Relaxed structures: amorphous BYO3 on 4H-SiC

The learned potential PET-MAD made the insulator by melting and quenching. DFT then relaxed each cell, the stacks only partly.

A periodic stack with two interfaces, and hydrogen caps where the channel is cut (B21C120H24O75Si120Y21), relaxed in r2SCAN:
381
Lattice="9.2284 5.328 0 -9.2284 5.328 0 0 0 44.7607" pbc="T T T"
Si 6.126 5.346 0.033
Si 3.145 5.362 0.042
Si 1.574 7.972 -0.004
Si -1.533 2.664 0.056
Si 4.653 7.954 0.165
C 0.025 1.787 0.609
C -4.594 4.425 0.628
C -1.538 4.441 0.629
C 7.672 4.436 0.574
C 1.563 4.471 0.573
C -6.154 7.081 0.607
C -3.059 7.119 0.565
C 0.002 7.097 0.56
C 1.534 9.759 0.598
C -3.039 1.762 0.712
C 4.625 4.427 0.663
C 3.085 7.106 0.699
Si 0.009 1.776 2.506
Si -7.691 4.439 2.5
Si -4.61 4.441 2.518
Si -1.541 4.443 2.512
Si 1.544 4.446 2.5
Si 4.619 4.434 2.529
Si 7.682 4.434 2.494
Si -6.155 7.096 2.501
Si -3.069 7.11 2.476
Si -0.005 7.102 2.485
Si -3.066 1.77 2.559
Si 3.072 7.102 2.551
C -1.538 0.888 3.142
C 1.538 0.888 3.142
C -6.152 3.552 3.142
C -3.076 3.552 3.142
C 0 3.552 3.142
C 3.076 3.552 3.142
C 6.152 3.552 3.142
C -4.614 6.216 3.142
C -1.538 6.216 3.142
C 1.538 6.216 3.142
C 4.614 6.216 3.142
C 0 8.88 3.142
Si -1.538 0.888 5.036
Si 1.538 0.888 5.036
Si -6.152 3.552 5.036
Si -3.076 3.552 5.036
Si 0 3.552 5.036
Si 3.076 3.552 5.036
Si 6.152 3.552 5.036
Si -4.614 6.216 5.036
Si -1.538 6.216 5.036
Si 1.538 6.216 5.036
Si 4.614 6.216 5.036
Si 0 8.88 5.036
C -3.076 1.776 5.666
C 0 1.776 5.666
C 3.076 1.776 5.666
C -7.69 4.44 5.666
C -4.614 4.44 5.666
C -1.538 4.44 5.666
C 1.538 4.44 5.666
C 4.614 4.44 5.666
C 7.69 4.44 5.666
C -3.076 7.104 5.666
C 0 7.104 5.666
C 3.076 7.104 5.666
Si -3.076 1.776 7.554
Si 0 1.776 7.554
Si 3.076 1.776 7.554
Si -7.69 4.44 7.554
Si -4.614 4.44 7.554
Si -1.538 4.44 7.554
Si 1.538 4.44 7.554
Si 4.614 4.44 7.554
Si 7.69 4.44 7.554
Si -3.076 7.104 7.554
Si 0 7.104 7.554
Si 3.076 7.104 7.554
C 0 0 8.178
C -4.614 2.664 8.178
C -1.538 2.664 8.178
C 1.538 2.664 8.178
C 4.614 2.664 8.178
C -6.152 5.328 8.178
C -3.076 5.328 8.178
C 0 5.328 8.178
C 3.076 5.328 8.178
C 6.152 5.328 8.178
C -1.538 7.992 8.178
C 1.538 7.992 8.178
Si 0 0 10.071
Si -4.614 2.664 10.071
Si -1.538 2.664 10.071
Si 1.538 2.664 10.071
Si 4.614 2.664 10.071
Si -6.152 5.328 10.071
Si -3.076 5.328 10.071
Si 0 5.328 10.071
Si 3.076 5.328 10.071
Si 6.152 5.328 10.071
Si -1.538 7.992 10.071
Si 1.538 7.992 10.071
C -3.076 1.776 10.702
C 0 1.776 10.702
C 3.076 1.776 10.702
C -7.69 4.44 10.702
C -4.614 4.44 10.702
C -1.538 4.44 10.702
C 1.538 4.44 10.702
C 4.614 4.44 10.702
C 7.69 4.44 10.702
C -3.076 7.104 10.702
C 0 7.104 10.702
C 3.076 7.104 10.702
H -3.076 1.776 11.772
H 0 1.776 11.772
H 3.076 1.776 11.772
H -7.69 4.44 11.772
H -4.614 4.44 11.772
H -1.538 4.44 11.772
H 1.538 4.44 11.772
H 4.614 4.44 11.772
H 7.69 4.44 11.772
H -3.076 7.104 11.772
H 0 7.104 11.772
H 3.076 7.104 11.772
H -3.076 1.776 15.632
H 0 1.776 15.632
H 3.076 1.776 15.632
H -7.69 4.44 15.632
H -4.614 4.44 15.632
H -1.538 4.44 15.632
H 1.538 4.44 15.632
H 4.614 4.44 15.632
H 7.69 4.44 15.632
H -3.076 7.104 15.632
H 0 7.104 15.632
H 3.076 7.104 15.632
C -3.076 1.776 16.702
C 0 1.776 16.702
C 3.076 1.776 16.702
C -7.69 4.44 16.702
C -4.614 4.44 16.702
C -1.538 4.44 16.702
C 1.538 4.44 16.702
C 4.614 4.44 16.702
C 7.69 4.44 16.702
C -3.076 7.104 16.702
C 0 7.104 16.702
C 3.076 7.104 16.702
Si 0 0 17.333
Si -4.614 2.664 17.333
Si -1.538 2.664 17.333
Si 1.538 2.664 17.333
Si 4.614 2.664 17.333
Si -6.152 5.328 17.333
Si -3.076 5.328 17.333
Si 0 5.328 17.333
Si 3.076 5.328 17.333
Si 6.152 5.328 17.333
Si -1.538 7.992 17.333
Si 1.538 7.992 17.333
C 0 0 19.227
C -4.614 2.664 19.227
C -1.538 2.664 19.227
C 1.538 2.664 19.227
C 4.614 2.664 19.227
C -6.152 5.328 19.227
C -3.076 5.328 19.227
C 0 5.328 19.227
C 3.076 5.328 19.227
C 6.152 5.328 19.227
C -1.538 7.992 19.227
C 1.538 7.992 19.227
Si -3.076 1.776 19.85
Si 0 1.776 19.85
Si 3.076 1.776 19.85
Si -7.69 4.44 19.85
Si -4.614 4.44 19.85
Si -1.538 4.44 19.85
Si 1.538 4.44 19.85
Si 4.614 4.44 19.85
Si 7.69 4.44 19.85
Si -3.076 7.104 19.85
Si 0 7.104 19.85
Si 3.076 7.104 19.85
C -3.076 1.776 21.738
C 0 1.776 21.738
C 3.076 1.776 21.738
C -7.69 4.44 21.738
C -4.614 4.44 21.738
C -1.538 4.44 21.738
C 1.538 4.44 21.738
C 4.614 4.44 21.738
C 7.69 4.44 21.738
C -3.076 7.104 21.738
C 0 7.104 21.738
C 3.076 7.104 21.738
Si -1.538 0.888 22.368
Si 1.538 0.888 22.368
Si -6.152 3.552 22.368
Si -3.076 3.552 22.368
Si 0 3.552 22.368
Si 3.076 3.552 22.368
Si 6.152 3.552 22.368
Si -4.614 6.216 22.368
Si -1.538 6.216 22.368
Si 1.538 6.216 22.368
Si 4.614 6.216 22.368
Si 0 8.88 22.368
C -1.538 0.888 24.262
C 1.538 0.888 24.262
C -6.152 3.552 24.262
C -3.076 3.552 24.262
C 0 3.552 24.262
C 3.076 3.552 24.262
C 6.152 3.552 24.262
C -4.614 6.216 24.262
C -1.538 6.216 24.262
C 1.538 6.216 24.262
C 4.614 6.216 24.262
C 0 8.88 24.262
Si -6.149 7.104 24.84
Si -0.005 1.782 24.855
Si -4.62 4.438 24.908
Si -1.547 4.435 24.936
Si 1.534 4.442 24.889
Si 4.612 4.446 24.891
Si 7.682 4.441 24.893
Si -3.058 7.109 24.877
Si 0.003 7.092 24.892
Si 3.071 7.101 24.922
Si 6.149 7.097 24.923
Si 1.534 9.768 24.886
C 0 1.796 26.706
C -6.134 7.106 26.696
C 1.519 4.427 26.763
C 4.595 4.445 26.77
C 7.674 4.447 26.777
C -4.647 4.45 26.845
C -3.032 7.128 26.766
C 0.005 7.068 26.76
C 3.055 7.104 26.842
C 6.137 7.086 26.827
C 1.516 9.779 26.788
C -1.581 4.424 26.904
Si -0.034 0.042 27.328
Si 1.554 2.651 27.265
Si 4.627 2.676 27.282
Si 3.041 5.295 27.446
Si -6.202 5.373 27.36
Si -3.12 5.378 27.41
Si -1.461 8.013 27.394
Si 1.492 7.987 27.409
Si -1.532 2.601 27.453
Si 0.002 5.301 27.503
Si 6.121 5.294 27.497
Si 4.604 7.974 27.476
O 1.704 2.465 28.918
O -4.505 7.871 28.929
O -0.106 0.221 28.957
O -1.204 8.083 29.047
O 1.252 8.12 29.041
O -1.386 2.279 29.076
O 0.077 5.214 29.095
O 2.997 5.186 29.053
O 6.063 5.225 29.114
O -6.327 5.625 29.059
O -3.41 5.696 29.083
O 4.585 7.999 29.114
B -3.759 6.958 29.58
B -0.947 1.092 29.697
B 2.186 1.38 29.678
B 0.045 8.332 29.706
Y 4.464 5.965 30.53
Y 1.286 4.171 30.574
Y -4.901 4.284 30.588
O -3.47 7.279 30.869
O -1.13 0.795 30.979
O 2.004 1.472 30.975
O 0.013 8.784 30.96
Y -2.137 9.205 31.635
O 2.819 5.037 31.743
O 4.068 7.737 31.828
B -2.977 6.415 31.885
O -3.468 5.161 31.984
O -6.515 4.245 32.105
O -0.135 4.017 32.234
Y -8.535 5.337 32.237
O 5.53 5.27 32.414
B 3.019 8.299 32.48
O -2.14 6.987 32.752
B -0.717 3.006 32.904
O -1.084 9.941 33.237
O 0.047 1.902 33.343
O -1.995 3.081 33.437
O 2.366 7.583 33.491
Y 3.577 5.262 33.716
Y 7.02 6.167 34.138
O 2.953 2.09 34.157
Y -2.401 5.155 34.155
B -4.929 7.497 34.422
B 1.458 8.233 34.37
O 1.385 9.578 34.357
O 4.963 3.4 34.558
O -4.29 6.306 34.607
O 4.829 6.58 35.075
Y 1.051 2.848 35.177
Y -6.272 5.381 35.297
O 0.833 7.457 35.273
O 2.362 4.57 35.464
O -0.711 5.657 35.488
O -1.025 1.905 35.777
B 5.585 3.798 35.823
O 6.765 4.474 35.802
B -0.263 6.896 35.876
O -4.93 3.392 35.993
B 4.553 7.33 36.169
O -3.025 4.701 36.415
O 1.703 1.234 36.476
B -4.305 4.445 36.751
O 4.883 3.55 36.942
O -0.887 7.464 36.964
B -0.986 2.07 37.099
O -5.196 5.246 37.397
O 4.466 6.813 37.443
O -0.331 3.293 37.487
Y 3.192 4.839 37.465
Y -1.245 9.562 37.74
Y -1.435 5.385 37.788
O -1.498 1.233 38.01
B 0.8 3.813 38.171
O 0.812 5.167 38.215
O 0.887 9.691 38.373
O 1.87 3.068 38.482
Y -6.972 6.169 38.543
O -2.739 3.763 38.911
O 6.457 4.832 39.327
Y 5.904 7.007 39.287
O 4.088 4.525 39.498
B 5.353 4.189 39.835
B -3.223 4.711 39.754
O -2.584 5.937 39.802
B 0.651 9.473 39.792
O -0.581 8.649 40.077
O -8.815 5.503 40.35
O -4.338 4.479 40.532
O 1.749 8.811 40.547
O -6.076 7.03 40.67
O 5.579 3.429 40.945
O -1.917 1.691 41.066
O 1.266 5.14 41.23
O -0.453 3.528 41.346
O 4.544 6.553 41.27
Y 3.235 3.91 41.515
Y 7.564 4.77 41.528
Y -3.983 6.584 41.57
Y 0.314 7.269 41.604
Y -5.717 3.307 41.742
B -1.37 2.621 41.872
B 0.278 4.532 41.937
Y 1.567 0.924 41.956
B 4.717 6.31 42.656
O -1.381 8.082 42.962
O 4.455 2.693 43.123
O 1.607 2.815 43.081
O -6.088 5.169 43.087
O -0.118 5.271 43.074
O 9.125 5.348 43.117
O -3.122 5.359 43.103
O 5.922 5.523 43.123
O 1.713 7.907 43.124
O -1.589 2.636 43.206
O 3.479 5.509 43.169
O 4.703 7.658 43.307
Si -1.521 8 44.626
Si 1.567 2.696 44.731
Si 4.6 2.662 44.736
Si -3.07 5.333 44.701
Si -0.019 5.309 44.749
Si -6.126 5.289 44.751
Si 9.207 5.328 44.753

A periodic stack with two interfaces, and hydrogen caps where the channel is cut (B21C120H24O75Si120Y21), relaxed in r2SCAN:
381
Lattice="9.2284 5.328 0 -9.2284 5.328 0 0 0 44.935" pbc="T T T"
Si -6.083 5.335 0.002
Si -3.101 5.321 0.02
Si 0.06 5.282 0.021
Si 6.144 5.328 0.018
Si 1.556 2.688 0.093
Si 3.07 5.31 0.069
C -7.657 4.431 0.54
C -3.093 1.786 0.602
C 0.006 1.767 0.597
C -1.53 4.437 0.557
C 4.618 4.438 0.637
C -6.134 7.107 0.602
C -3.081 7.101 0.613
C -0.001 7.078 0.59
C 3.066 7.093 0.622
C -1.525 9.764 0.606
C -4.607 4.425 0.664
C 1.549 4.432 0.733
Si -3.082 1.779 2.502
Si -0.001 1.772 2.509
Si -7.681 4.436 2.485
Si -4.614 4.434 2.529
Si -1.537 4.441 2.497
Si 4.615 4.437 2.518
Si -6.145 7.104 2.511
Si -3.079 7.106 2.506
Si 0 7.096 2.501
Si 3.075 7.103 2.51
Si -1.536 9.767 2.505
Si 1.539 4.441 2.568
C -1.538 0.888 3.142
C 1.538 0.888 3.142
C -6.152 3.552 3.142
C -3.076 3.552 3.142
C 0 3.552 3.142
C 3.076 3.552 3.142
C 6.152 3.552 3.142
C -4.614 6.216 3.142
C -1.538 6.216 3.142
C 1.538 6.216 3.142
C 4.614 6.216 3.142
C 0 8.88 3.142
Si -1.538 0.888 5.036
Si 1.538 0.888 5.036
Si -6.152 3.552 5.036
Si -3.076 3.552 5.036
Si 0 3.552 5.036
Si 3.076 3.552 5.036
Si 6.152 3.552 5.036
Si -4.614 6.216 5.036
Si -1.538 6.216 5.036
Si 1.538 6.216 5.036
Si 4.614 6.216 5.036
Si 0 8.88 5.036
C -3.076 1.776 5.666
C 0 1.776 5.666
C 3.076 1.776 5.666
C -7.69 4.44 5.666
C -4.614 4.44 5.666
C -1.538 4.44 5.666
C 1.538 4.44 5.666
C 4.614 4.44 5.666
C 7.69 4.44 5.666
C -3.076 7.104 5.666
C 0 7.104 5.666
C 3.076 7.104 5.666
Si -3.076 1.776 7.554
Si 0 1.776 7.554
Si 3.076 1.776 7.554
Si -7.69 4.44 7.554
Si -4.614 4.44 7.554
Si -1.538 4.44 7.554
Si 1.538 4.44 7.554
Si 4.614 4.44 7.554
Si 7.69 4.44 7.554
Si -3.076 7.104 7.554
Si 0 7.104 7.554
Si 3.076 7.104 7.554
C 0 0 8.178
C -4.614 2.664 8.178
C -1.538 2.664 8.178
C 1.538 2.664 8.178
C 4.614 2.664 8.178
C -6.152 5.328 8.178
C -3.076 5.328 8.178
C 0 5.328 8.178
C 3.076 5.328 8.178
C 6.152 5.328 8.178
C -1.538 7.992 8.178
C 1.538 7.992 8.178
Si 0 0 10.071
Si -4.614 2.664 10.071
Si -1.538 2.664 10.071
Si 1.538 2.664 10.071
Si 4.614 2.664 10.071
Si -6.152 5.328 10.071
Si -3.076 5.328 10.071
Si 0 5.328 10.071
Si 3.076 5.328 10.071
Si 6.152 5.328 10.071
Si -1.538 7.992 10.071
Si 1.538 7.992 10.071
C -3.076 1.776 10.702
C 0 1.776 10.702
C 3.076 1.776 10.702
C -7.69 4.44 10.702
C -4.614 4.44 10.702
C -1.538 4.44 10.702
C 1.538 4.44 10.702
C 4.614 4.44 10.702
C 7.69 4.44 10.702
C -3.076 7.104 10.702
C 0 7.104 10.702
C 3.076 7.104 10.702
H -3.076 1.776 11.772
H 0 1.776 11.772
H 3.076 1.776 11.772
H -7.69 4.44 11.772
H -4.614 4.44 11.772
H -1.538 4.44 11.772
H 1.538 4.44 11.772
H 4.614 4.44 11.772
H 7.69 4.44 11.772
H -3.076 7.104 11.772
H 0 7.104 11.772
H 3.076 7.104 11.772
H -3.076 1.776 15.632
H 0 1.776 15.632
H 3.076 1.776 15.632
H -7.69 4.44 15.632
H -4.614 4.44 15.632
H -1.538 4.44 15.632
H 1.538 4.44 15.632
H 4.614 4.44 15.632
H 7.69 4.44 15.632
H -3.076 7.104 15.632
H 0 7.104 15.632
H 3.076 7.104 15.632
C -3.076 1.776 16.702
C 0 1.776 16.702
C 3.076 1.776 16.702
C -7.69 4.44 16.702
C -4.614 4.44 16.702
C -1.538 4.44 16.702
C 1.538 4.44 16.702
C 4.614 4.44 16.702
C 7.69 4.44 16.702
C -3.076 7.104 16.702
C 0 7.104 16.702
C 3.076 7.104 16.702
Si 0 0 17.333
Si -4.614 2.664 17.333
Si -1.538 2.664 17.333
Si 1.538 2.664 17.333
Si 4.614 2.664 17.333
Si -6.152 5.328 17.333
Si -3.076 5.328 17.333
Si 0 5.328 17.333
Si 3.076 5.328 17.333
Si 6.152 5.328 17.333
Si -1.538 7.992 17.333
Si 1.538 7.992 17.333
C 0 0 19.227
C -4.614 2.664 19.227
C -1.538 2.664 19.227
C 1.538 2.664 19.227
C 4.614 2.664 19.227
C -6.152 5.328 19.227
C -3.076 5.328 19.227
C 0 5.328 19.227
C 3.076 5.328 19.227
C 6.152 5.328 19.227
C -1.538 7.992 19.227
C 1.538 7.992 19.227
Si -3.076 1.776 19.85
Si 0 1.776 19.85
Si 3.076 1.776 19.85
Si -7.69 4.44 19.85
Si -4.614 4.44 19.85
Si -1.538 4.44 19.85
Si 1.538 4.44 19.85
Si 4.614 4.44 19.85
Si 7.69 4.44 19.85
Si -3.076 7.104 19.85
Si 0 7.104 19.85
Si 3.076 7.104 19.85
C -3.076 1.776 21.738
C 0 1.776 21.738
C 3.076 1.776 21.738
C -7.69 4.44 21.738
C -4.614 4.44 21.738
C -1.538 4.44 21.738
C 1.538 4.44 21.738
C 4.614 4.44 21.738
C 7.69 4.44 21.738
C -3.076 7.104 21.738
C 0 7.104 21.738
C 3.076 7.104 21.738
Si -1.538 0.888 22.369
Si 1.538 0.888 22.369
Si -6.152 3.552 22.369
Si -3.076 3.552 22.369
Si 0 3.552 22.369
Si 3.076 3.552 22.369
Si 6.152 3.552 22.369
Si -4.614 6.216 22.369
Si -1.538 6.216 22.369
Si 1.538 6.216 22.369
Si 4.614 6.216 22.369
Si 0 8.88 22.369
C -1.538 0.888 24.262
C 1.538 0.888 24.262
C -6.152 3.552 24.262
C -3.076 3.552 24.262
C 0 3.552 24.262
C 3.076 3.552 24.262
C 6.152 3.552 24.262
C -4.614 6.216 24.262
C -1.538 6.216 24.262
C 1.538 6.216 24.262
C 4.614 6.216 24.262
C 0 8.88 24.262
Si 4.613 4.439 24.842
Si -3.079 1.78 24.911
Si 0 1.773 24.928
Si 3.07 1.783 24.92
Si -4.606 4.442 24.915
Si -1.543 4.422 24.906
Si 1.534 4.446 24.905
Si -3.086 7.104 24.876
Si 0.002 7.103 24.858
Si 3.085 7.108 24.909
Si -1.536 9.768 24.898
Si 1.54 9.764 24.903
C 4.611 4.437 26.671
C -3.101 7.117 26.749
C -0.007 7.101 26.705
C -0.003 1.765 26.844
C 3.056 1.809 26.835
C -1.552 4.392 26.807
C 7.689 4.439 26.822
C -4.592 4.463 26.817
C 1.524 4.473 26.837
C 3.099 7.113 26.816
C 6.137 7.103 26.808
C 1.549 9.749 26.78
Si 3.127 5.325 27.344
Si 6.109 5.317 27.337
Si -0.059 5.353 27.346
Si -1.545 7.964 27.309
Si 4.611 2.709 27.394
Si -6.151 5.339 27.419
Si -3.049 5.36 27.41
Si 1.532 7.961 27.411
Si 0.035 10.63 27.443
Si -1.566 2.596 27.534
Si -4.604 2.703 27.499
Si 1.506 2.694 27.498
O 4.671 3.037 29.014
O 3.343 5.127 29.003
O 5.811 5.222 28.973
O -6.121 5.348 29.012
O -0.294 5.513 29.029
O -2.755 5.598 29.031
O -1.473 7.696 28.953
O 1.427 7.819 29.019
O -4.538 2.792 29.135
O 1.337 2.884 29.132
O 0.077 10.537 29.085
O -1.633 2.362 29.177
B 4.663 4.382 29.508
B -1.573 6.279 29.455
Y 1.507 4.955 30.291
Y 0.047 8.712 30.388
Y 0.043 1.666 30.532
Y 5.678 6.815 30.616
Y -5.492 4.616 30.803
O 4.702 4.569 30.917
O -1.44 6.517 30.9
O 7.94 5.167 31.352
O -7.311 6.246 31.469
O 1.915 8.802 31.589
O -2.928 4.821 31.689
O 1.97 6.422 31.73
B 2.628 7.609 31.716
O 4.004 7.771 31.733
O 0.644 3.571 31.921
B -2.324 6.094 31.854
O -5.049 6.638 31.913
B -6.362 6.964 32.052
O -2.33 2.58 32.324
Y 5.162 3.218 32.546
B -2.483 3.894 32.619
B 8.342 5.173 32.655
O 2.658 2.786 32.892
O -2.573 6.869 32.927
B 1.355 3.333 33.056
O -0.29 0.899 33.215
O -1.023 9.269 33.327
O 5.493 5.102 33.703
O -2.122 4.333 33.881
O 0.865 3.534 34.344
Y -1.158 2.407 34.389
B -0.835 9.029 34.645
B 4.788 5.222 34.793
O -4.295 7.655 34.879
O 3.647 4.323 35.036
Y -2.643 6.17 35.093
O -0.792 7.718 35.057
B 3.896 2.985 35.378
O -0.765 10.041 35.595
O 5.018 6.045 35.864
O 2.982 2.525 36.332
Y 1.674 4.624 36.261
O -3.429 4.525 36.374
O -1.805 2.678 36.496
B -0.497 7.422 36.472
O 0.253 6.191 36.597
B -2.974 3.317 36.838
B -0.351 9.761 36.898
B 4.663 5.588 37.139
O -1.807 7.215 37.153
O 0.183 8.522 37.172
B -5.851 6.831 37.251
O 3.356 5.499 37.53
O -6.577 5.727 37.471
O -4.606 6.947 37.812
O -3.713 2.749 37.883
O 5.663 5.087 37.942
O 8.734 5.337 37.889
O 1.03 4.264 38.424
Y -4.613 4.715 38.458
Y -2.105 1.416 38.719
Y -3.159 8.323 38.678
Y -0.419 6.237 38.816
B 1.066 3.008 39.017
O -2.473 5.141 39.097
Y -7.948 5.49 39.299
O -0.095 2.35 39.355
O 2.247 2.408 39.354
O -6.247 4.277 39.766
Y 3.035 5.236 39.805
B -2.005 4.475 40.177
O 1.33 6.785 40.248
O -1.664 7.768 40.225
O 4.643 3.543 40.414
O -2.368 3.201 40.553
O 6.962 5.623 40.625
O 4.14 6.801 40.703
O -0.882 5.016 40.797
O -4.529 5.847 41.325
O 0.61 9.439 41.258
Y 2.769 8.29 41.442
O 1.118 1.058 41.465
O 1.813 4.186 41.462
Y 3.227 2.204 41.575
Y -0.185 3.021 41.66
Y 6.385 3.761 41.799
Y -0.176 7.008 41.867
B -8.649 5.227 42.028
Y 5.907 7.053 41.959
B -4.476 5.509 42.615
B 1.762 4.446 42.866
O 4.665 2.737 43.236
O 1.466 7.829 43.246
O -1.567 2.592 43.265
O 0.377 5.099 43.278
O -3.302 5.307 43.309
O 6.093 5.327 43.327
O -5.778 5.431 43.265
O -1.572 7.956 43.284
O 4.431 8.065 43.272
O 0.003 10.627 43.269
O 1.613 2.984 43.379
O 2.859 5.161 43.375
Si -1.549 2.642 44.903
Si 4.633 2.689 44.874
Si 1.538 7.949 44.868
Si -1.544 7.977 44.922
Si 4.57 8 44.902
Si 0.015 10.641 44.908
